Relaxed surfaces of S (Pnnm)

Miller indices refer to the conventional cell with roughly a = 4.7 Å, b = 9.1 Å, c = 14.5 Å. A slab's termination, or an adsorbate's site, needn't be the most stable one. Unless it was free, the lattice is the bulk crystal's, which may come from another functional.

A (101) slab (S72), relaxed in r2SCAN+D4:
72
Lattice="9.1453 0 0 0 15.3776 0 0 0 25.9024" pbc="T T F"
S 3.405 3.092 6.767
S 1.168 10.781 6.767
S 7.093 5.171 7.439
S 6.625 12.86 7.439
S 4.62 1.639 7.57
S 9.098 9.328 7.57
S 1.716 3.227 7.934
S 2.857 10.916 7.934
S 3.402 7.17 7.968
S 1.17 14.859 7.968
S 7.49 3.253 8.069
S 6.228 10.941 8.069
S 1.702 6.434 8.861
S 2.87 14.123 8.861
S 5.79 2.556 8.992
S 7.474 6.431 9.019
S 7.928 10.245 8.992
S 6.244 14.119 9.019
S 9.143 0.327 9.434
S 4.574 8.016 9.434
S 2.105 4.516 9.487
S 2.468 12.205 9.487
S 5.771 6.511 10.169
S 7.947 14.2 10.169
S 3.37 1.764 11.246
S 1.202 9.453 11.246
S 7.111 3.775 11.923
S 6.607 11.463 11.923
S 4.583 0.27 11.974
S 9.135 7.958 11.974
S 1.667 1.841 12.392
S 2.906 9.53 12.392
S 7.479 1.844 12.53
S 3.377 5.74 12.481
S 6.239 9.533 12.53
S 1.196 13.429 12.481
S 5.769 1.132 13.421
S 1.666 5.028 13.372
S 7.949 8.821 13.421
S 2.907 12.717 13.372
S 7.479 5.031 13.511
S 6.239 12.719 13.511
S 4.563 6.602 13.929
S 0.01 14.291 13.929
S 2.035 3.097 13.979
S 2.538 10.786 13.979
S 5.775 5.108 14.657
S 7.943 12.796 14.657
S 3.374 0.361 15.733
S 1.198 8.05 15.733
S 7.041 2.356 16.416
S 6.677 10.045 16.416
S 0.002 6.545 16.468
S 4.571 14.233 16.468
S 1.672 0.441 16.883
S 3.356 4.315 16.91
S 2.901 8.13 16.883
S 1.217 12.004 16.91
S 7.443 0.438 17.042
S 6.275 8.127 17.042
S 1.655 3.619 17.833
S 2.917 11.308 17.833
S 7.975 7.391 17.934
S 5.743 15.08 17.934
S 7.429 3.645 17.969
S 6.289 11.334 17.969
S 4.525 5.233 18.333
S 0.047 12.921 18.333
S 2.052 1.701 18.464
S 2.521 9.389 18.464
S 5.741 3.78 19.135
S 7.977 11.469 19.135

A (100) slab (S72), relaxed in r2SCAN+D4:
72
Lattice="9.1453 0 0 0 14.6517 0 0 0 27.5228" pbc="T T F"
S 3.401 5.169 6.799
S 7.085 7.326 6.838
S 3.401 9.483 6.799
S 1.708 5.651 7.862
S 1.708 9 7.862
S 4.597 4.002 7.999
S 7.478 5.671 7.997
S 7.478 8.981 7.997
S 4.597 10.65 7.999
S 2.105 7.326 8.985
S 6.635 0 9.108
S 1.181 2.09 9.056
S 5.78 5.285 9.089
S 5.78 9.367 9.089
S 1.181 12.562 9.056
S 2.874 1.663 10.141
S 2.874 12.988 10.141
S 9.132 3.319 10.197
S 9.132 11.333 10.197
S 6.242 1.661 10.258
S 6.242 12.991 10.258
S 2.482 0 11.286
S 7.94 2.085 11.334
S 7.94 12.567 11.334
S 3.359 5.247 11.493
S 7.107 7.326 11.539
S 3.359 9.404 11.493
S 4.566 4.014 12.615
S 1.661 5.661 12.573
S 1.661 8.991 12.573
S 4.566 10.638 12.615
S 7.473 5.66 12.688
S 7.473 8.992 12.688
S 2.038 7.326 13.72
S 6.611 0 13.802
S 1.19 2.079 13.772
S 5.763 5.247 13.75
S 5.763 9.404 13.75
S 1.19 12.573 13.772
S 2.901 1.666 14.835
S 2.901 12.985 14.835
S 6.233 1.665 14.95
S 9.139 3.312 14.907
S 9.139 11.34 14.907
S 6.233 12.986 14.95
S 2.534 0 15.984
S 7.932 2.079 16.03
S 7.932 12.573 16.03
S 3.367 5.241 16.188
S 7.055 7.326 16.237
S 3.367 9.411 16.188
S 4.56 4.007 17.326
S 1.669 5.665 17.265
S 1.669 8.987 17.265
S 4.56 10.645 17.326
S 7.447 5.662 17.382
S 7.447 8.989 17.382
S 1.207 2.041 18.433
S 2.062 7.326 18.414
S 1.207 12.611 18.433
S 6.678 0 18.537
S 5.754 5.236 18.467
S 5.754 9.416 18.467
S 2.905 1.655 19.526
S 0.024 3.324 19.524
S 0.024 11.328 19.524
S 2.905 12.997 19.526
S 6.28 1.675 19.661
S 6.28 12.977 19.661
S 2.512 0 20.684
S 7.973 2.157 20.724
S 7.973 12.494 20.724

A (110) slab (S72), relaxed in r2SCAN+D4:
72
Lattice="10.2682 0 0 0 14.6517 0 0 0 26.1764" pbc="T T F"
S 4.252 0 6.765
S 0.272 5.146 7.347
S 0.272 9.506 7.347
S 3.383 1.66 7.616
S 8.56 5.649 7.592
S 8.56 9.002 7.592
S 3.383 12.992 7.616
S 7.588 2.073 8.419
S 7.588 12.579 8.419
S 8.474 7.326 8.777
S 6 3.298 8.886
S 6 11.354 8.886
S 0.852 3.996 8.952
S 3.623 7.326 8.976
S 0.852 10.655 8.952
S 4.417 2.064 9.346
S 4.417 12.587 9.346
S 8.616 1.663 10.152
S 3.465 5.669 10.184
S 3.465 8.983 10.184
S 8.616 12.989 10.152
S 1.461 5.283 10.437
S 1.461 9.369 10.437
S 2.142 0 10.987
S 7.76 0 11.007
S 8.453 5.245 11.543
S 8.453 9.407 11.543
S 6.45 5.659 11.743
S 6.45 8.993 11.743
S 1.282 1.666 11.833
S 1.282 12.985 11.833
S 5.48 2.09 12.619
S 5.48 12.562 12.619
S 6.27 7.326 12.935
S 3.899 3.322 13.088
S 9.033 4.015 13.088
S 9.033 10.637 13.088
S 3.899 11.329 13.088
S 1.529 7.326 13.242
S 2.318 2.09 13.558
S 2.318 12.562 13.558
S 6.517 1.666 14.343
S 6.517 12.985 14.343
S 1.349 5.659 14.434
S 1.349 8.993 14.434
S 9.613 5.245 14.633
S 9.613 9.407 14.633
S 0.039 0 15.17
S 5.657 0 15.19
S 6.338 5.283 15.739
S 6.338 9.369 15.739
S 9.451 1.663 16.025
S 4.333 5.669 15.992
S 4.333 8.983 15.992
S 9.451 12.989 16.025
S 3.381 2.064 16.83
S 3.381 12.587 16.83
S 6.947 3.996 17.224
S 4.176 7.326 17.201
S 6.947 10.655 17.224
S 1.798 3.298 17.291
S 1.798 11.354 17.291
S 9.593 7.326 17.399
S 0.21 2.073 17.758
S 0.21 12.579 17.758
S 4.415 1.66 18.561
S 9.506 5.649 18.584
S 9.506 9.002 18.584
S 4.415 12.992 18.561
S 7.526 5.146 18.83
S 7.526 9.506 18.83
S 3.546 0 19.411

A (102) slab (S72), relaxed in r2SCAN+D4 with the first 30 atoms held:
72
Lattice="9.1453 0 0 0 17.3744 0 0 0 27.5734" pbc="T T F"
S 1.664 1.336 11.687
S 7.481 1.283 11.771
S 2.038 16.689 11.759
S 6.237 5.905 11.949
S 2.908 5.959 11.865
S 6.611 7.927 11.877
S 4.573 2.696 12.613
S 7.941 4.981 12.635
S 3.368 13.623 12.706
S 5.777 1.051 12.899
S 1.205 9.693 12.97
S 4.573 11.978 12.992
S 2.535 6.747 13.728
S 6.237 8.715 13.74
S 2.908 8.769 13.656
S 1.664 13.391 13.834
S 7.107 15.359 13.846
S 7.481 13.338 13.918
S 0 10.128 14.581
S 5.777 12.413 14.604
S 1.205 3.681 14.675
S 7.941 8.484 14.867
S 3.368 17.126 14.938
S 0 2.036 14.961
S 1.664 16.201 15.625
S 2.038 14.18 15.696
S 7.481 16.148 15.709
S 2.908 3.449 15.802
S 6.611 5.417 15.814
S 6.237 3.396 15.886
S 1.103 8.747 6.687
S 9.068 7.095 7.001
S 2.812 8.521 7.808
S 6.584 10.449 7.938
S 6.195 8.432 8.009
S 7.906 7.489 8.65
S 3.349 16.077 8.752
S 1.149 12.259 8.978
S 4.562 14.456 9.117
S 2.842 11.299 9.64
S 2.439 9.282 9.682
S 6.216 11.231 9.805
S 7.089 0.501 9.908
S 1.657 15.886 9.906
S 7.455 15.853 10.001
S 9.113 12.668 10.615
S 1.211 6.163 10.722
S 5.751 14.956 10.72
S 7.932 11.009 10.917
S 3.364 2.269 11
S 0 4.526 11.034
S 4.573 0.206 16.54
S 7.937 2.462 16.574
S 3.359 11.097 16.657
S 1.179 7.151 16.853
S 5.784 15.944 16.852
S 4.541 9.439 16.959
S 2.882 6.254 17.572
S 2.516 4.23 17.665
S 6.23 6.22 17.668
S 1.644 10.876 17.768
S 7.414 10.807 17.934
S 7.012 12.824 17.892
S 9.135 7.65 18.456
S 5.721 9.847 18.596
S 7.922 6.029 18.822
S 3.334 14.617 18.923
S 2.011 11.657 19.635
S 1.622 13.675 19.564
S 7.384 13.586 19.766
S 4.495 15.011 20.572
S 5.676 13.359 20.887

A (103) slab (S96), relaxed in r2SCAN+D4:
96
Lattice="9.1453 0 0 0 20.2699 0 0 0 28.2996" pbc="T T F"
S 9.016 8.234 6.729
S 1.056 9.912 6.717
S 4.702 18.369 6.729
S 3.516 20.047 6.717
S 2.768 9.477 7.771
S 1.805 19.612 7.771
S 6.155 9.365 7.992
S 7.563 19.5 7.992
S 7.177 1.224 8.304
S 6.541 11.359 8.304
S 7.871 8.32 8.435
S 5.847 18.455 8.435
S 3.467 2.794 9.652
S 1.106 12.929 9.652
S 2.398 9.869 9.755
S 2.174 20.004 9.755
S 1.771 1.723 10.101
S 2.802 11.857 10.101
S 9.132 4.888 10.25
S 1.199 6.547 10.151
S 4.586 15.023 10.25
S 3.374 16.682 10.151
S 7.543 1.636 10.286
S 6.175 11.771 10.286
S 2.899 6.168 11.246
S 1.674 16.303 11.246
S 5.827 1.206 11.333
S 4.634 2.883 11.346
S 7.891 11.341 11.333
S 9.084 13.018 11.346
S 6.246 6.091 11.412
S 7.472 16.226 11.412
S 6.594 8.103 11.669
S 7.124 18.238 11.669
S 7.971 5.102 11.935
S 5.747 15.237 11.935
S 1.154 9.652 13.025
S 3.419 19.787 13.025
S 2.512 6.628 13.21
S 2.06 16.763 13.21
S 2.873 8.633 13.504
S 1.7 18.768 13.504
S 0.023 1.71 13.589
S 1.242 3.368 13.581
S 6.209 8.561 13.637
S 4.55 11.845 13.589
S 3.331 13.503 13.581
S 7.509 18.696 13.637
S 2.936 2.941 14.662
S 7.904 8.135 14.719
S 9.122 9.793 14.711
S 1.637 13.076 14.662
S 5.814 18.269 14.719
S 4.596 19.927 14.711
S 6.272 2.869 14.796
S 7.445 13.004 14.796
S 6.633 4.874 15.089
S 7.085 15.009 15.089
S 7.992 1.85 15.274
S 5.726 11.985 15.274
S 1.174 6.4 16.364
S 3.398 16.535 16.364
S 2.551 3.4 16.631
S 2.022 13.535 16.631
S 2.9 5.411 16.888
S 1.673 15.546 16.888
S 1.254 0.161 16.966
S 4.512 8.619 16.953
S 3.318 10.296 16.966
S 0.061 18.754 16.953
S 6.246 5.334 17.054
S 7.472 15.469 17.054
S 1.603 9.866 18.013
S 2.97 20.001 18.013
S 7.946 4.955 18.149
S 0.014 6.615 18.05
S 5.772 15.09 18.149
S 4.559 16.75 18.05
S 7.374 9.78 18.198
S 6.344 19.915 18.198
S 6.747 1.633 18.544
S 6.971 11.768 18.544
S 5.678 8.708 18.648
S 8.04 18.843 18.648
S 1.275 3.182 19.865
S 3.298 13.317 19.865
S 2.604 0.143 19.996
S 1.969 10.278 19.996
S 2.991 2.138 20.308
S 1.582 12.273 20.308
S 6.378 2.025 20.529
S 7.34 12.16 20.529
S 8.089 1.59 21.583
S 0.13 3.268 21.57
S 5.629 11.725 21.583
S 4.443 13.403 21.57

A (112) slab (S72), relaxed in r2SCAN+D4:
72
Lattice="10.2682 0 0 4.246 16.8476 0 0 0 25.5791" pbc="T T F"
S 2.389 3.153 6.711
S 10.663 3.444 7.124
S 7.651 11.956 7.183
S 8.516 13.819 7.284
S 10.236 9.864 7.507
S 2.966 1.373 7.566
S 11.851 11.124 7.677
S 8.656 10.734 8.497
S 10.657 6.385 8.708
S 2.382 6.891 8.718
S 7.626 14.845 8.828
S 10.529 4.347 8.966
S 5.738 4.253 9.201
S 12.857 10.663 9.412
S 3.536 1.794 9.497
S 5.549 2.224 9.497
S 11.825 14.802 9.703
S 0.281 1.093 10.422
S 8.654 14.371 10.544
S 2.967 7.226 10.664
S 10.252 15.657 10.724
S 8.555 1.381 10.841
S 5.525 9.832 10.916
S 12.002 11.726 10.948
S 5.574 5.167 11.037
S 6.377 11.705 10.974
S 12.862 13.595 11.006
S 8.141 7.778 11.189
S 9.731 9.074 11.347
S 5.127 16.163 11.266
S 3.572 5.416 11.435
S 6.578 8.639 12.218
S 8.58 4.346 12.376
S 10.585 4.805 12.381
S 5.515 12.756 12.519
S 8.411 2.316 12.664
S 3.634 2.214 12.915
S 10.775 8.623 13.061
S 3.465 0.185 13.203
S 5.705 16.573 13.198
S 9.712 12.739 13.361
S 12.718 15.963 14.144
S 6.559 12.304 14.232
S 11.163 5.216 14.313
S 8.149 13.601 14.39
S 10.717 16.212 14.542
S 3.429 7.783 14.573
S 4.288 9.652 14.631
S 9.913 9.673 14.605
S 3.489 3.15 14.738
S 10.765 11.546 14.663
S 6.038 5.722 14.855
S 13.323 14.153 14.915
S 7.636 7.007 15.035
S 1.495 3.438 15.157
S 4.466 6.576 15.876
S 6.496 2.306 16.082
S 8.508 2.737 16.082
S 3.433 10.716 16.167
S 6.306 0.278 16.378
S 1.515 0.183 16.613
S 8.665 6.533 16.751
S 13.908 14.487 16.861
S 5.633 14.993 16.871
S 7.634 10.644 17.082
S 4.439 10.254 17.902
S 9.079 3.158 18.013
S 6.054 11.514 18.072
S 7.774 7.56 18.295
S 8.639 9.422 18.397
S 1.381 1.087 18.455
S 9.656 1.378 18.868

A (111) slab (S72), relaxed in r2SCAN+D4 with the first 30 atoms held:
72
Lattice="10.2682 0 0 2.123 15.2304 0 0 0 27.7079" pbc="T T F"
S 3.456 2.801 11.709
S 1.449 2.356 11.773
S 11.156 7.961 11.753
S 7.607 9.95 11.845
S 6.022 8.64 11.945
S 3.409 13.776 12.075
S 3.456 6.006 12.619
S 4.438 9.702 12.719
S 8.472 2.067 12.791
S 1.449 6.352 12.907
S 7.607 13.946 12.979
S 6.466 2.412 13.08
S 8.635 9.872 13.624
S 6.022 15.009 13.753
S 9.033 0.457 13.946
S 8.472 6.062 13.926
S 4.438 13.698 13.853
S 6.466 5.617 13.99
S 8.635 13.078 14.534
S 6.277 3.689 14.681
S 2.141 11.27 14.801
S 7.781 11.243 14.898
S 1.521 3.594 15.018
S 11.555 9.435 15.165
S 1.333 1.665 15.709
S 9.595 1.22 15.773
S 9.033 6.826 15.753
S 5.484 8.815 15.846
S 3.899 7.504 15.946
S 11.555 12.641 16.075
S 6.417 13.543 6.782
S 5.545 11.709 7.105
S 9.738 11.048 7.8
S 8.138 9.762 7.914
S 5.529 14.897 8.051
S 6.541 10.816 8.667
S 10.574 3.121 8.756
S 9.722 15.09 8.912
S 8.584 3.514 9.102
S 10.739 11 9.597
S 6.018 0.909 9.713
S 6.563 14.821 9.826
S 10.612 7.216 9.911
S 0.883 1.557 9.965
S 8.613 6.741 9.97
S 10.756 14.221 10.462
S 8.458 4.819 10.685
S 4.265 12.402 10.805
S 9.887 12.396 10.841
S 3.642 4.73 11.013
S 3.406 10.566 11.167
S 1.348 4.883 16.607
S 2.309 8.56 16.721
S 6.328 0.965 16.825
S 9.615 5.239 16.922
S 5.484 12.804 16.989
S 4.323 1.28 17.162
S 6.498 8.741 17.634
S 3.895 13.866 17.757
S 6.36 4.891 17.934
S 2.306 12.562 17.86
S 9.052 14.557 17.913
S 4.348 4.48 18.035
S 6.497 11.934 18.551
S 4.161 2.563 18.761
S 5.619 10.105 18.897
S 9.608 2.476 19.03
S 9.493 0.532 19.688
S 6.934 5.709 19.732
S 7.507 -0.001 19.77
S 9.465 3.744 20.643
S 7.472 4.144 20.953

A (001) slab (S24), relaxed in r2SCAN+D4:
24
Lattice="4.669 0 0 0 9.1453 0 0 0 27.5463" pbc="T T F"
S 0 0 6.801
S 3.532 1.197 8.025
S 1.137 7.948 8.025
S 4.598 2.905 8.439
S 0.071 6.24 8.439
S 1.075 2.537 10.107
S 3.594 6.608 10.107
S 4.597 2.908 11.775
S 0.072 6.238 11.775
S 3.535 1.197 12.189
S 1.134 7.948 12.189
S 0 0 13.422
S 2.335 4.573 14.125
S 1.2 3.375 15.357
S 3.469 5.77 15.357
S 2.263 1.665 15.772
S 2.406 7.48 15.772
S 3.409 2.036 17.439
S 1.26 7.11 17.439
S 2.263 1.668 19.107
S 2.406 7.478 19.107
S 1.198 3.376 19.521
S 3.471 5.769 19.521
S 2.335 4.573 20.745

A (011) slab (S48), relaxed in r2SCAN+D4:
48
Lattice="4.669 0 0 0 17.2716 0 0 0 28.0566" pbc="T T F"
S 0.004 4.812 6.788
S 2.331 13.448 6.788
S 3.57 3.595 8.026
S 1.101 6.085 7.973
S 3.434 12.231 8.026
S 1.234 14.72 7.973
S 4.614 7.727 8.419
S 2.39 16.363 8.419
S 0.031 1.947 8.517
S 2.304 10.583 8.517
S 3.525 7.256 10.1
S 3.479 15.891 10.1
S 1.124 2.429 10.19
S 1.21 11.064 10.19
S 4.608 7.793 11.764
S 2.396 16.429 11.764
S 4.661 2.02 11.86
S 2.342 10.656 11.86
S 3.544 3.707 12.242
S 3.46 12.343 12.242
S 1.091 6.177 12.301
S 1.243 14.812 12.301
S 4.617 4.944 13.486
S 2.387 13.579 13.486
S 2.282 0.948 14.571
S 0.052 9.584 14.571
S 1.209 2.185 15.815
S 3.578 8.351 15.755
S 1.125 10.82 15.815
S 3.426 16.987 15.755
S 2.327 3.872 16.197
S 0.008 12.507 16.197
S 0.061 6.734 16.293
S 2.273 15.37 16.293
S 3.459 3.463 17.867
S 3.545 12.099 17.867
S 1.144 7.272 17.957
S 1.19 15.907 17.957
S 2.365 3.945 19.539
S 4.638 12.58 19.539
S 0.055 6.8 19.638
S 2.279 15.436 19.638
S 1.235 2.296 20.031
S 1.099 10.932 20.031
S 3.568 8.443 20.083
S 3.435 17.079 20.083
S 2.338 1.079 21.269
S 4.665 9.715 21.269

A (012) slab (S48), relaxed in r2SCAN+D4:
48
Lattice="4.669 0 0 0 23.4354 0 0 0 28.4136" pbc="T T F"
S 0.037 19.97 6.85
S 0.008 23.285 7.291
S 1.131 21.578 7.52
S 3.588 19.279 8.431
S 3.56 0.086 9
S 0.061 17.949 9.507
S 2.31 12.101 9.637
S 4.639 1.195 10.356
S 1.237 13.683 10.396
S 2.429 15.358 10.359
S 1.138 19.035 10.88
S 3.401 11.289 11.178
S 1.106 23.325 11.466
S 3.495 15.387 12.118
S 2.21 9.948 12.186
S 0.032 4.058 12.344
S 3.551 20.995 12.275
S 4.657 19.282 12.568
S 4.61 22.602 13
S 1.083 5.642 13.132
S 4.565 7.321 13.07
S 2.443 16.47 13.517
S 1.153 11.015 13.591
S 3.586 3.226 13.859
S 1.252 15.153 14.554
S 3.487 7.364 14.822
S 0.108 1.909 14.897
S 2.23 11.058 15.344
S 3.417 12.737 15.281
S 2.275 19.212 15.413
S 2.322 22.532 15.845
S 2.367 14.321 16.069
S 1.216 20.819 16.138
S 4.544 8.431 16.228
S 1.161 2.992 16.295
S 3.441 18.49 16.947
S 1.067 7.09 17.235
S 3.473 22.779 17.533
S 3.572 4.696 18.018
S 0.094 3.021 18.055
S 2.305 17.184 18.058
S 4.644 6.278 18.777
S 2.396 0.43 18.907
S 1.225 18.293 19.413
S 1.253 22.535 19.983
S 3.465 20.237 20.894
S 2.342 18.53 21.123
S 2.372 21.844 21.563

A (013) slab (S72), relaxed in r2SCAN+D4:
72
Lattice="4.669 0 0 0 31.1031 0 0 0 28.056" pbc="T T F"
S 2.352 10.03 6.784
S 4.651 25.582 6.784
S 2.309 6.692 6.924
S 0.026 22.243 6.924
S 1.213 8.394 7.284
S 1.121 23.945 7.284
S 3.456 10.544 8.44
S 3.548 26.096 8.44
S 3.415 6.297 8.612
S 3.589 21.849 8.612
S 2.386 11.898 9.56
S 4.618 27.45 9.56
S 2.256 5.2 9.91
S 0.078 20.752 9.91
S 1.233 10.833 10.889
S 1.102 26.385 10.889
S 1.187 6.533 11.054
S 2.283 15.016 11.055
S 1.148 22.084 11.054
S 0.051 30.567 11.055
S 4.567 2.798 11.197
S 2.437 18.349 11.197
S 1.099 1.166 11.545
S 1.235 16.717 11.545
S 3.447 8.686 12.124
S 3.557 24.238 12.124
S 2.382 10.396 12.538
S 4.621 25.948 12.538
S 2.324 7.054 12.689
S 3.4 14.473 12.696
S 0.01 22.606 12.689
S 3.603 30.025 12.696
S 3.498 3.142 12.922
S 3.506 18.693 12.922
S 2.2 13.395 13.97
S 0.135 28.947 13.97
S 4.534 4.487 14.086
S 2.469 20.038 14.086
S 1.163 14.74 15.134
S 1.171 30.291 15.134
S 1.066 3.409 15.36
S 4.659 10.828 15.368
S 1.269 18.96 15.36
S 2.345 26.379 15.368
S 0.048 7.486 15.518
S 2.287 23.037 15.518
S 1.112 9.195 15.932
S 1.222 24.747 15.932
S 3.57 1.165 16.511
S 3.434 16.716 16.511
S 2.232 15.084 16.859
S 0.102 30.635 16.859
S 4.618 2.866 17.001
S 3.521 11.349 17.002
S 2.386 18.418 17.001
S 3.482 26.9 17.002
S 3.567 7.048 17.167
S 3.436 22.6 17.167
S 4.591 12.681 18.146
S 2.413 28.233 18.146
S 0.051 5.984 18.496
S 2.283 21.535 18.496
S 1.08 11.585 19.444
S 1.254 27.136 19.444
S 1.121 7.337 19.616
S 1.213 22.889 19.616
S 3.548 9.488 20.772
S 3.456 25.04 20.772
S 4.643 11.19 21.132
S 2.36 26.742 21.132
S 0.018 7.851 21.272
S 2.317 23.403 21.272

A (021) slab (S72), relaxed in r2SCAN+D4:
72
Lattice="4.669 0 0 0 30.6973 0 0 0 31.0576" pbc="T T F"
S 4.649 20.33 6.803
S 3.557 18.856 7.735
S 4.653 17.117 7.769
S 1.096 21.285 8.242
S 2.368 28.706 9.005
S 4.608 22.76 9.092
S 1.099 17.115 9.497
S 2.31 25.491 9.934
S 3.456 27.2 9.887
S 1.269 29.632 10.477
S 3.527 21.878 10.603
S 4.612 16.348 11.016
S 0.002 6.25 11.282
S 2.442 0.376 11.36
S 1.219 25.536 11.676
S 3.529 17.913 11.796
S 3.575 4.761 12.181
S 0.054 3.056 12.266
S 4.616 21.978 12.345
S 1.096 20.275 12.452
S 1.1 7.188 12.745
S 3.51 30.144 12.853
S 2.315 14.549 13.219
S 2.333 24.672 13.177
S 4.622 18.79 13.3
S 4.604 8.655 13.594
S 1.141 3.135 14.009
S 3.464 26.177 14.011
S 3.431 13.056 14.09
S 2.265 11.365 14.203
S 2.429 30.245 14.6
S 1.233 15.46 14.71
S 1.257 28.558 14.7
S 3.524 7.77 15.105
S 0.032 2.285 15.523
S 2.367 16.969 15.535
S 0.048 22.903 15.531
S 2.383 27.048 15.527
S 1.189 11.484 15.952
S 3.568 3.794 16.347
S 3.591 21.393 16.357
S 0.094 19.706 16.458
S 4.599 7.889 16.855
S 1.097 6.198 16.968
S 3.475 16.119 17.049
S 1.129 23.774 17.047
S 2.269 10.599 17.463
S 2.288 0.464 17.757
S 4.65 4.704 17.839
S 4.667 25.279 17.881
S 1.176 19.807 18.205
S 3.435 12.066 18.312
S 3.431 29.676 18.606
S 2.282 27.973 18.713
S 2.389 16.198 18.792
S 1.24 14.493 18.877
S 1.194 1.341 19.262
S 3.553 24.415 19.382
S 0.108 18.878 19.698
S 2.337 13.004 19.776
S 2.278 2.906 20.041
S 1.192 28.073 20.455
S 3.603 20.319 20.581
S 4.644 24.46 21.124
S 1.121 22.751 21.171
S 3.434 2.139 21.561
S 2.274 27.191 21.966
S 0.034 21.245 22.052
S 3.431 28.666 22.815
S 1.222 0.397 23.323
S 2.318 2.137 23.288
S 2.314 29.621 24.254

A (010) slab (S48), relaxed in r2SCAN+D4:
48
Lattice="4.669 0 0 0 14.6517 0 0 0 33.1344" pbc="T T F"
S 0.036 1.677 6.882
S 0.036 12.975 6.882
S 3.596 0 7.316
S 1.126 2.159 8.557
S 1.126 12.492 8.557
S 4.624 3.325 9.782
S 4.624 11.326 9.782
S 3.541 2.044 10.972
S 3.541 12.607 10.972
S 2.31 5.66 11.308
S 2.31 8.991 11.308
S 3.45 7.326 11.707
S 1.103 0 12.324
S 4.613 1.66 12.685
S 4.613 12.992 12.685
S 1.222 5.243 13.002
S 1.222 9.408 13.002
S 2.338 4.013 14.219
S 2.338 10.638 14.219
S 3.461 5.246 15.426
S 3.461 9.405 15.426
S 0.048 1.666 16.007
S 0.048 12.985 16.007
S 3.572 0 16.384
S 1.237 7.326 16.751
S 2.383 5.659 17.127
S 2.383 8.992 17.127
S 1.127 2.08 17.708
S 1.127 12.572 17.708
S 0.004 3.312 18.915
S 0.004 11.339 18.915
S 3.557 2.082 20.132
S 3.557 12.569 20.132
S 2.279 5.666 20.45
S 2.279 8.986 20.45
S 3.438 7.326 20.81
S 1.115 0 21.428
S 4.644 1.666 21.826
S 4.644 12.986 21.826
S 1.206 5.281 22.162
S 1.206 9.37 22.162
S 2.29 4 23.353
S 2.29 10.651 23.353
S 3.461 5.167 24.578
S 3.461 9.485 24.578
S 1.262 7.326 25.818
S 2.37 5.649 26.253
S 2.37 9.002 26.253
